Relaxed crystal structures

Ni4Zn3Pb (P4/nmm), relaxed in r2SCAN:
{"group": "P4/nmm", "origin": 2, "cell": {"a": 3.708, "c": 16.419}, "sites": [["Zn", "2c", 0.25, 0.25, -0.0002], ["Ni", "4f", 0.75, 0.25, 0.1012], ["Zn", "2c", 0.25, 0.25, 0.2013], ["Zn", "2c", 0.25, 0.25, 0.7963], ["Ni", "4f", 0.75, 0.25, 0.3028], ["Pb", "2c", 0.25, 0.25, 0.4203]]}

Ni8Cd2Zn5Al2 (I4/mmm), relaxed in r2SCAN:
{"group": "I4/mmm", "cell": {"a": 2.901, "c": 50.559}, "sites": [["Zn", "2a", 0, 0, 0], ["Ni", "4e", 0.5, 0.5, 0.0272], ["Zn", "4e", 0, 0, 0.0544], ["Ni", "4e", 0.5, 0.5, 0.0816], ["Zn", "4e", 0, 0, 0.1087], ["Ni", "4e", 0.5, 0.5, 0.1364], ["Al", "4e", 0, 0, 0.164], ["Ni", "4e", 0.5, 0.5, 0.19], ["Cd", "4e", 0, 0, 0.226]]}

Ni2Rh3Hg2Zn3Al (I4mm), relaxed in r2SCAN:
{"group": "I4mm", "cell": {"a": 2.967, "c": 35.456}, "sites": [["Hg", "2a", 0, 0, 0], ["Ni", "2a", 0, 0, 0.5494], ["Zn", "2a", 0, 0, 0.0865], ["Rh", "2a", 0, 0, 0.6296], ["Al", "2a", 0, 0, 0.1713], ["Rh", "2a", 0, 0, 0.7123], ["Zn", "2a", 0, 0, 0.2562], ["Rh", "2a", 0, 0, 0.7983], ["Zn", "2a", 0, 0, 0.34], ["Ni", "2a", 0, 0, 0.8779], ["Hg", "2a", 0, 0, 0.427]]}

Ni2Rh3Cd2Zn3Al (I4mm), relaxed in r2SCAN:
{"group": "I4mm", "cell": {"a": 2.964, "c": 34.846}, "sites": [["Cd", "2a", 0, 0, 0], ["Ni", "2a", 0, 0, 0.549], ["Zn", "2a", 0, 0, 0.0866], ["Rh", "2a", 0, 0, 0.6307], ["Al", "2a", 0, 0, 0.1732], ["Rh", "2a", 0, 0, 0.7149], ["Zn", "2a", 0, 0, 0.2596], ["Rh", "2a", 0, 0, 0.8024], ["Zn", "2a", 0, 0, 0.345], ["Ni", "2a", 0, 0, 0.8834], ["Cd", "2a", 0, 0, 0.432]]}

Ni6Hg2Cd2Zn3Al2 (I4/mmm), relaxed in r2SCAN:
{"group": "I4/mmm", "cell": {"a": 2.934, "c": 49.815}, "sites": [["Zn", "2a", 0, 0, 0], ["Ni", "4e", 0.5, 0.5, 0.0272], ["Zn", "4e", 0, 0, 0.0542], ["Ni", "4e", 0.5, 0.5, 0.0821], ["Al", "4e", 0, 0, 0.1094], ["Ni", "4e", 0.5, 0.5, 0.1356], ["Cd", "4e", 0, 0, 0.171], ["Hg", "4e", 0.5, 0.5, 0.2224]]}

Ni6Hg2Cd2Zn3Al2 (Cmmm), relaxed in r2SCAN:
{"group": "Cmmm", "cell": {"a": 2.857, "b": 50.312, "c": 3.018}, "sites": [["Zn", "2a", 0, 0, 0], ["Ni", "4j", 0, 0.4731, 0.5], ["Zn", "4i", 0, 0.0536, 0], ["Ni", "4j", 0, 0.4189, 0.5], ["Al", "4i", 0, 0.1082, 0], ["Ni", "4j", 0, 0.366, 0.5], ["Cd", "4i", 0, 0.1692, 0], ["Hg", "4i", 0, 0.2776, 0]]}

Ni6Pd2Hg2Zn5Al2 (Cmmm), relaxed in r2SCAN:
{"group": "Cmmm", "cell": {"a": 2.917, "b": 52.372, "c": 2.966}, "sites": [["Zn", "2a", 0, 0, 0], ["Ni", "4j", 0, 0.4742, 0.5], ["Zn", "4i", 0, 0.0517, 0], ["Ni", "4j", 0, 0.4225, 0.5], ["Zn", "4i", 0, 0.1031, 0], ["Ni", "4j", 0, 0.3705, 0.5], ["Al", "4i", 0, 0.1551, 0], ["Pd", "4j", 0, 0.3162, 0.5], ["Hg", "4i", 0, 0.2245, 0]]}

Ni8HgCdZn5Al2 (I4mm), relaxed in r2SCAN:
{"group": "I4mm", "cell": {"a": 2.906, "c": 50.606}, "sites": [["Zn", "2a", 0, 0, 0], ["Ni", "2a", 0, 0, 0.5271], ["Ni", "2a", 0, 0, 0.4729], ["Zn", "2a", 0, 0, 0.0542], ["Zn", "2a", 0, 0, 0.9458], ["Ni", "2a", 0, 0, 0.5813], ["Ni", "2a", 0, 0, 0.4187], ["Zn", "2a", 0, 0, 0.1083], ["Zn", "2a", 0, 0, 0.8916], ["Ni", "2a", 0, 0, 0.6359], ["Ni", "2a", 0, 0, 0.364], ["Al", "2a", 0, 0, 0.1634], ["Al", "2a", 0, 0, 0.8366], ["Ni", "2a", 0, 0, 0.6893], ["Ni", "2a", 0, 0, 0.3107], ["Cd", "2a", 0, 0, 0.225], ["Hg", "2a", 0, 0, 0.7737]]}

CsNi12CuZn9As2 (P4/mmm), relaxed in r2SCAN:
{"group": "P4/mmm", "cell": {"a": 3.791, "c": 23.661}, "sites": [["Cs", "1a", 0, 0, 0], ["As", "2h", 0.5, 0.5, 0.1039], ["Ni", "4i", 0, 0.5, 0.16], ["Zn", "2g", 0, 0, 0.2291], ["Zn", "2h", 0.5, 0.5, 0.2316], ["Ni", "4i", 0, 0.5, 0.2981], ["Zn", "2g", 0, 0, 0.3659], ["Zn", "2h", 0.5, 0.5, 0.3664], ["Ni", "4i", 0, 0.5, 0.4331], ["Zn", "1b", 0, 0, 0.5], ["Cu", "1d", 0.5, 0.5, 0.5]]}

CsNi12CuZn9As2 (P4/mmm), relaxed in PBEsol:
{"group": "P4/mmm", "cell": {"a": 3.742, "c": 23.795}, "sites": [["Cs", "1a", 0, 0, 0], ["As", "2h", 0.5, 0.5, 0.0996], ["Ni", "4i", 0, 0.5, 0.1563], ["Zn", "2g", 0, 0, 0.2261], ["Zn", "2h", 0.5, 0.5, 0.2284], ["Ni", "4i", 0, 0.5, 0.2955], ["Zn", "2g", 0, 0, 0.3643], ["Zn", "2h", 0.5, 0.5, 0.3646], ["Ni", "4i", 0, 0.5, 0.4323], ["Zn", "1b", 0, 0, 0.5], ["Cu", "1d", 0.5, 0.5, 0.5]]}

CsNi12CuZn9Sb2 (P4/mmm), relaxed in r2SCAN:
{"group": "P4/mmm", "cell": {"a": 3.803, "c": 24.747}, "sites": [["Cs", "1a", 0, 0, 0], ["Sb", "2h", 0.5, 0.5, 0.112], ["Ni", "4i", 0, 0.5, 0.1783], ["Zn", "2g", 0, 0, 0.2428], ["Zn", "2h", 0.5, 0.5, 0.2444], ["Ni", "4i", 0, 0.5, 0.3076], ["Zn", "2g", 0, 0, 0.3724], ["Zn", "2h", 0.5, 0.5, 0.3727], ["Ni", "4i", 0, 0.5, 0.4364], ["Zn", "1b", 0, 0, 0.5], ["Cu", "1d", 0.5, 0.5, 0.5]]}

RbNi12CuZn9Sb2 (P4/mmm), relaxed in r2SCAN:
{"group": "P4/mmm", "cell": {"a": 3.785, "c": 24.566}, "sites": [["Rb", "1a", 0, 0, 0], ["Sb", "2h", 0.5, 0.5, 0.1062], ["Ni", "4i", 0, 0.5, 0.1734], ["Zn", "2g", 0, 0, 0.239], ["Zn", "2h", 0.5, 0.5, 0.2405], ["Ni", "4i", 0, 0.5, 0.3047], ["Zn", "2g", 0, 0, 0.3705], ["Zn", "2h", 0.5, 0.5, 0.3706], ["Ni", "4i", 0, 0.5, 0.4355], ["Zn", "1b", 0, 0, 0.5], ["Cu", "1d", 0.5, 0.5, 0.5]]}

RbNi12CuZn9Sb2 (Pmm2), relaxed in r2SCAN:
{"group": "Pmm2", "cell": {"a": 3.788, "b": 3.763, "c": 24.767}, "sites": [["Rb", "1a", 0, 0, -0.0008], ["Sb", "1d", 0.5, 0.5, 0.1043], ["Cu", "1b", 0, 0.5, 0.1738], ["Ni", "1c", 0.5, 0, 0.1741], ["Zn", "1a", 0, 0, 0.2418], ["Zn", "1d", 0.5, 0.5, 0.2421], ["Ni", "1b", 0, 0.5, 0.307], ["Ni", "1c", 0.5, 0, 0.3062], ["Zn", "1a", 0, 0, 0.3725], ["Zn", "1d", 0.5, 0.5, 0.3722], ["Ni", "1b", 0, 0.5, 0.4378], ["Ni", "1c", 0.5, 0, 0.4377], ["Zn", "1a", 0, 0, 0.5013], ["Ni", "1d", 0.5, 0.5, 0.5012], ["Ni", "1b", 0, 0.5, 0.5647], ["Ni", "1c", 0.5, 0, 0.5647], ["Zn", "1a", 0, 0, 0.6303], ["Zn", "1d", 0.5, 0.5, 0.6302], ["Ni", "1b", 0, 0.5, 0.6958], ["Ni", "1c", 0.5, 0, 0.6959], ["Zn", "1a", 0, 0, 0.7611], ["Zn", "1d", 0.5, 0.5, 0.7598], ["Ni", "1b", 0, 0.5, 0.8266], ["Ni", "1c", 0.5, 0, 0.8264], ["Sb", "1d", 0.5, 0.5, 0.8933]]}

RbNi12CuZn9Sb2 (P4/nmm), relaxed in r2SCAN:
{"group": "P4/nmm", "origin": 2, "cell": {"a": 3.827, "c": 48.44}, "sites": [["Zn", "2c", 0.25, 0.25, 0], ["Ni", "4f", 0.75, 0.25, 0.0327], ["Zn", "2c", 0.25, 0.25, 0.0654], ["Zn", "2c", 0.25, 0.25, 0.9347], ["Ni", "4f", 0.75, 0.25, 0.0981], ["Zn", "2c", 0.25, 0.25, 0.1312], ["Zn", "2c", 0.25, 0.25, 0.8698], ["Ni", "4f", 0.75, 0.25, 0.164], ["Cu", "2c", 0.25, 0.25, 0.2002], ["Sb", "2c", 0.25, 0.25, 0.8], ["Ni", "4f", 0.75, 0.25, 0.2361], ["Zn", "2c", 0.25, 0.25, 0.269], ["Zn", "2c", 0.25, 0.25, 0.7301], ["Ni", "4f", 0.75, 0.25, 0.3021], ["Zn", "2c", 0.25, 0.25, 0.3341], ["Zn", "2c", 0.25, 0.25, 0.6649], ["Ni", "4f", 0.75, 0.25, 0.3676], ["Sb", "2c", 0.25, 0.25, 0.4011], ["Rb", "2c", 0.25, 0.25, 0.5498]]}

RbNi12CuZn9Sb2 (P4mm), relaxed in r2SCAN:
{"group": "P4mm", "cell": {"a": 3.783, "c": 24.583}, "sites": [["Rb", "1a", 0, 0, 0], ["Ni", "2c", 0.5, 0, 0.1722], ["Ni", "2c", 0.5, 0, 0.3016], ["Ni", "2c", 0.5, 0, 0.4322], ["Ni", "2c", 0.5, 0, 0.5635], ["Ni", "2c", 0.5, 0, 0.695], ["Ni", "2c", 0.5, 0, 0.8265], ["Cu", "1b", 0.5, 0.5, 0.238], ["Zn", "1a", 0, 0, 0.2366], ["Zn", "1a", 0, 0, 0.3666], ["Zn", "1a", 0, 0, 0.4977], ["Zn", "1a", 0, 0, 0.6291], ["Zn", "1a", 0, 0, 0.7608], ["Zn", "1b", 0.5, 0.5, 0.3667], ["Zn", "1b", 0.5, 0.5, 0.4979], ["Zn", "1b", 0.5, 0.5, 0.6292], ["Zn", "1b", 0.5, 0.5, 0.7593], ["Sb", "1b", 0.5, 0.5, 0.1059], ["Sb", "1b", 0.5, 0.5, 0.8937]]}
